Relaxed structures from a DFT study of these cases:
- the reaction Ni* + 2 Cl* → Ni vacancy + NiCl2(g) at a top Ni atom (originally bonded to 5 Cl) on NiCl2(10-14)
- the reaction Ni(NH3)* + 2 Cl* → Ni vacancy + NiCl2(NH3)(g) at a top Ni atom (originally bonded to 5 Cl) on NiCl2(10-14)
- the reaction Ni* + NH3(g) → Ni(NH3)* at a top Ni atom (originally bonded to 5 Cl) on NiCl2(10-14)
- a top Ni atom (originally bonded to 5 Cl) carrying 1 NH3 on NiCl2(10-14)
- the reaction Ni* + 2 Cl* + NH3(g) → Ni vacancy + NiCl2(NH3)(g) at a top Ni atom (originally bonded to 5 Cl) on NiCl2(10-14)
- the etch reaction NiCl2(s) + NH3(g) → NiCl2(NH3)(g) of bulk NiCl2 (R-3m)

They can include metastable forms and reference structures, such as a clean host or a free molecule. Learned potentials proposed many of the starting structures, and made any amorphous part.

A slab (48 Cl, 3 H, 1 N and 24 Ni atoms, net moment 48 μB), relaxed in r2SCAN+rVV10 with the first 18 atoms held:
76
Lattice="12.4831 0 0 -4.6805 11.5724 0 0 0 27.5" pbc="T T F"
Cl 9.55 1.821 6
Cl 6.689 3.749 6
Cl 3.828 5.678 6
Cl 0.968 7.607 6
Cl -1.893 9.536 6
Cl 7.73 11.464 6
Cl 4.924 1.132 6.312
Cl 2.064 3.06 6.312
Cl -0.797 4.989 6.312
Cl 8.825 6.918 6.312
Cl 5.965 8.847 6.312
Cl 3.104 10.775 6.312
Ni 7.295 1.563 6.384
Ni 4.435 3.492 6.384
Ni 1.574 5.42 6.384
Ni -1.287 7.349 6.384
Ni 8.336 9.278 6.384
Ni 5.475 11.207 6.384
Cl 2.516 0.641 8.748
Ni 4.866 1.045 8.716
Cl 7.226 1.457 8.702
Ni 1.997 2.968 8.72
Cl 4.358 3.383 8.7
Ni -0.86 4.896 8.729
Cl 1.498 5.31 8.702
Cl 6.412 6.431 8.747
Ni 8.765 6.822 8.719
Cl -1.36 7.237 8.702
Ni 5.906 8.76 8.717
Cl 8.264 9.167 8.7
Cl 0.698 10.288 8.75
Ni 3.048 10.691 8.718
Cl 5.404 11.101 8.702
Cl -0.354 2.571 8.767
Cl 9.278 4.492 8.767
Cl 3.555 8.361 8.75
Ni 2.475 0.575 11.135
Cl 4.823 0.975 11.106
Cl 1.964 2.902 11.105
Cl -0.901 4.834 11.125
Ni 6.368 6.368 11.134
Cl 8.716 6.765 11.104
Ni 3.511 8.298 11.136
Cl 5.858 8.694 11.106
Ni 0.655 10.224 11.136
Cl 3.002 10.623 11.109
Cl 0.121 0.164 11.156
Ni -0.396 2.504 11.168
Cl 6.867 4.032 11.155
Ni 9.232 4.428 11.165
Cl 4.006 5.957 11.16
Cl 1.154 7.882 11.163
Cl -1.7 9.803 11.16
Cl 9.742 2.104 11.276
Ni 0.061 0.039 13.461
Ni 6.776 3.929 13.461
Ni 3.932 5.854 13.474
Ni 1.084 7.779 13.477
Ni -1.768 9.697 13.474
Cl 2.432 0.475 13.55
Cl -0.366 2.409 13.569
Cl 9.132 4.422 13.566
Cl 6.291 6.29 13.551
Cl 3.449 8.212 13.553
Cl 0.599 10.133 13.553
Ni 9.695 2.035 13.714
Cl 7.345 1.745 13.838
Cl 5.627 11.32 13.843
Cl 4.522 3.67 13.871
Cl 1.68 5.594 13.88
Cl -1.164 7.512 13.882
Cl 8.469 9.425 13.871
N 9.815 2.215 15.749
H 10.285 3.067 16.037
H 10.317 1.422 16.136
H 8.878 2.214 16.14

A slab (48 Cl, 3 H, 1 N and 24 Ni atoms, net moment 48 μB), relaxed in r2SCAN+rVV10 with the first 18 atoms held:
76
Lattice="12.4831 0 0 -4.6805 11.5724 0 0 0 27.5" pbc="T T F"
Cl 9.55 1.821 6
Cl 6.689 3.749 6
Cl 3.828 5.678 6
Cl 0.968 7.607 6
Cl -1.893 9.536 6
Cl 7.73 11.464 6
Cl 4.924 1.132 6.312
Cl 2.064 3.06 6.312
Cl -0.797 4.989 6.312
Cl 8.825 6.918 6.312
Cl 5.965 8.847 6.312
Cl 3.104 10.775 6.312
Ni 7.295 1.563 6.384
Ni 4.435 3.492 6.384
Ni 1.574 5.42 6.384
Ni -1.287 7.349 6.384
Ni 8.336 9.278 6.384
Ni 5.475 11.207 6.384
Cl 2.516 0.641 8.748
Ni 4.867 1.045 8.716
Cl 7.226 1.457 8.702
Ni 1.998 2.968 8.719
Cl 4.359 3.383 8.7
Ni -0.86 4.896 8.729
Cl 1.498 5.31 8.702
Cl 6.412 6.432 8.747
Ni 8.765 6.822 8.719
Cl -1.36 7.237 8.702
Ni 5.906 8.761 8.716
Cl 8.264 9.168 8.7
Cl 0.698 10.288 8.75
Ni 3.048 10.691 8.718
Cl 5.404 11.102 8.702
Cl -0.354 2.571 8.767
Cl 9.279 4.492 8.767
Cl 3.555 8.361 8.75
Ni 2.475 0.575 11.135
Cl 4.823 0.976 11.106
Cl 1.964 2.902 11.105
Cl -0.901 4.835 11.126
Ni 6.368 6.368 11.134
Cl 8.716 6.766 11.104
Ni 3.511 8.298 11.136
Cl 5.858 8.695 11.106
Ni 0.655 10.224 11.137
Cl 3.002 10.623 11.109
Cl 0.121 0.164 11.155
Ni -0.396 2.504 11.167
Cl 6.866 4.032 11.155
Ni 9.232 4.428 11.165
Cl 4.006 5.958 11.16
Cl 1.154 7.882 11.162
Cl -1.7 9.804 11.159
Cl 9.742 2.105 11.277
Ni 0.062 0.039 13.461
Ni 6.776 3.93 13.46
Ni 3.931 5.854 13.474
Ni 1.084 7.779 13.477
Ni -1.768 9.696 13.473
Cl 2.432 0.475 13.551
Cl -0.365 2.409 13.568
Cl 9.131 4.422 13.566
Cl 6.291 6.291 13.551
Cl 3.448 8.212 13.553
Cl 0.599 10.133 13.553
Ni 9.695 2.036 13.713
Cl 7.345 1.746 13.838
Cl 5.627 11.321 13.841
Cl 4.522 3.67 13.871
Cl 1.68 5.595 13.88
Cl -1.164 7.512 13.881
Cl 8.469 9.425 13.87
N 9.816 2.216 15.748
H 10.318 3.049 16.034
H 10.286 1.405 16.136
H 8.88 2.252 16.139

A slab (48 Cl, 3 H, 1 N and 24 Ni atoms, net moment 48 μB), relaxed in r2SCAN+rVV10 with the first 18 atoms held:
76
Lattice="12.4831 0 0 -4.6805 11.5724 0 0 0 27.5" pbc="T T F"
Cl 9.55 1.821 6
Cl 6.689 3.749 6
Cl 3.828 5.678 6
Cl 0.968 7.607 6
Cl -1.893 9.536 6
Cl 7.73 11.464 6
Cl 4.924 1.132 6.312
Cl 2.064 3.06 6.312
Cl -0.797 4.989 6.312
Cl 8.825 6.918 6.312
Cl 5.965 8.847 6.312
Cl 3.104 10.775 6.312
Ni 7.295 1.563 6.384
Ni 4.435 3.492 6.384
Ni 1.574 5.42 6.384
Ni -1.287 7.349 6.384
Ni 8.336 9.278 6.384
Ni 5.475 11.207 6.384
Ni 4.872 1.057 8.711
Cl 7.227 1.468 8.7
Ni 2.005 2.977 8.719
Cl 4.367 3.392 8.702
Ni -0.87 4.892 8.728
Cl 1.495 5.313 8.702
Ni 8.763 6.818 8.74
Cl -1.364 7.234 8.705
Cl 3.557 8.37 8.745
Ni 5.911 8.755 8.719
Cl 8.265 9.163 8.703
Cl 0.7 10.298 8.743
Ni 3.051 10.697 8.701
Cl 5.408 11.102 8.696
Cl 2.528 0.649 8.758
Cl -0.342 2.566 8.753
Cl 9.26 4.494 8.785
Cl 6.418 6.423 8.784
Ni 2.482 0.592 11.146
Cl 4.844 0.989 11.107
Cl 9.747 2.049 11.147
Ni -0.384 2.497 11.146
Cl 1.965 2.912 11.106
Cl -0.911 4.815 11.114
Cl 8.721 6.753 11.141
Ni 3.512 8.307 11.133
Cl 5.86 8.718 11.102
Ni 0.647 10.225 11.122
Cl 3.004 10.637 11.094
Cl 0.139 0.157 11.172
Ni 9.211 4.404 11.197
Cl 4.005 5.995 11.157
Ni 6.369 6.383 11.189
Cl 1.151 7.899 11.152
Cl -1.696 9.824 11.164
Cl 6.856 4.04 11.338
H 7.178 1.544 12.895
Ni 0.117 0.06 13.497
Ni 9.696 1.877 13.471
Cl -0.431 2.399 13.549
Ni 3.899 5.906 13.47
Ni 1.074 7.797 13.472
Cl 3.424 8.264 13.548
Ni -1.752 9.724 13.484
Cl 0.617 10.174 13.544
Cl 2.459 0.514 13.552
Cl 9.186 4.221 13.559
Cl 6.265 6.444 13.586
H 7.743 0.248 13.702
N 7.782 1.263 13.666
Cl 4.463 3.73 13.751
Ni 6.746 4.196 13.823
Cl 1.653 5.622 13.844
Cl -1.163 7.543 13.863
Cl 8.505 9.447 13.881
Cl 5.705 11.283 13.925
H 7.369 1.635 14.529
Cl 6.993 3.472 15.884

A slab (48 Cl, 3 H, 1 N and 24 Ni atoms, net moment 48 μB), relaxed in r2SCAN+rVV10 with the first 18 atoms held:
76
Lattice="12.4831 0 0 -4.6805 11.5724 0 0 0 27.5" pbc="T T F"
Cl 9.55 1.821 6
Cl 6.689 3.749 6
Cl 3.828 5.678 6
Cl 0.968 7.607 6
Cl -1.893 9.536 6
Cl 7.73 11.464 6
Cl 4.924 1.132 6.312
Cl 2.064 3.06 6.312
Cl -0.797 4.989 6.312
Cl 8.825 6.918 6.312
Cl 5.965 8.847 6.312
Cl 3.104 10.775 6.312
Ni 7.295 1.563 6.384
Ni 4.435 3.492 6.384
Ni 1.574 5.42 6.384
Ni -1.287 7.349 6.384
Ni 8.336 9.278 6.384
Ni 5.475 11.207 6.384
Cl 2.516 0.642 8.748
Ni 4.869 1.047 8.715
Cl 7.229 1.46 8.703
Ni 1.999 2.97 8.717
Cl 4.359 3.384 8.7
Ni -0.859 4.899 8.728
Cl 1.5 5.312 8.702
Cl 6.412 6.434 8.748
Ni 8.767 6.824 8.718
Cl -1.357 7.24 8.701
Ni 5.908 8.763 8.717
Cl 8.264 9.169 8.701
Ni 3.049 10.694 8.716
Cl 5.406 11.101 8.703
Cl -0.352 2.573 8.769
Cl 9.279 4.492 8.766
Cl 3.557 8.364 8.75
Cl 0.699 10.29 8.752
Ni 2.476 0.576 11.134
Cl 4.822 0.978 11.105
Cl 1.965 2.902 11.104
Cl -0.899 4.836 11.122
Ni 6.369 6.368 11.134
Cl 8.716 6.766 11.101
Ni 3.511 8.3 11.137
Cl 5.859 8.696 11.108
Ni 0.655 10.224 11.137
Cl 3.003 10.623 11.106
Cl 0.125 0.162 11.153
Ni -0.398 2.504 11.167
Cl 6.865 4.031 11.153
Ni 9.232 4.428 11.166
Cl 4.005 5.959 11.157
Cl 1.155 7.88 11.161
Cl -1.7 9.803 11.157
Cl 9.741 2.106 11.275
Ni 0.063 0.041 13.461
Ni 6.777 3.929 13.459
Ni 3.932 5.856 13.474
Cl 6.29 6.29 13.548
Ni 1.085 7.783 13.477
Ni -1.765 9.698 13.47
Cl 2.433 0.475 13.551
Cl -0.361 2.411 13.566
Cl 9.132 4.424 13.567
Cl 3.448 8.213 13.551
Cl 0.602 10.135 13.551
Ni 9.695 2.036 13.712
Cl 7.344 1.745 13.841
Cl 5.628 11.322 13.841
Cl 4.521 3.672 13.865
Cl 1.681 5.598 13.874
Cl -1.163 7.512 13.877
Cl 8.47 9.426 13.865
N 9.817 2.217 15.746
H 10.348 3.032 16.033
H 10.258 1.39 16.136
H 8.883 2.286 16.137

A molecule (2 Cl, 3 H, 1 N and 1 Ni atoms, net moment 2 μB), relaxed in r2SCAN+rVV10:
7
pbc="F F F"
Ni -0.879 0.61 -0.521
Cl -0.787 2.434 0.534
Cl -1.556 -0.795 -1.94
N 0.609 -0.42 0.363
H 1.168 0.19 0.95
H 1.209 -0.854 -0.33
H 0.236 -1.164 0.943

A molecule (2 Cl, 3 H, 1 N and 1 Ni atoms), relaxed in r2SCAN+rVV10:
7
pbc="F F F"
Ni 0.403 -0.547 0.894
Cl -0.685 0.481 2.348
Cl 1.669 -1.821 -0.169
N -0.261 0.349 -0.564
H -0.587 -0.322 -1.253
H 0.483 0.901 -0.981
H -1.021 0.958 -0.274
